Relaxed crystal structures

Sr3AlP3 (Cmce), relaxed in r2SCAN+rVV10:
{"group": "Cmce", "cell": {"a": 18.643, "b": 6.435, "c": 12.372}, "sites": [["Sr", "8f", 0, 0.1688, 0.1529], ["Sr", "16g", 0.1772, 0.1848, 0.8684], ["Al", "8d", 0.4159, 0, 0], ["P", "8f", 0, 0.2075, 0.4003], ["P", "16g", 0.1576, 0.2004, 0.6189]]}
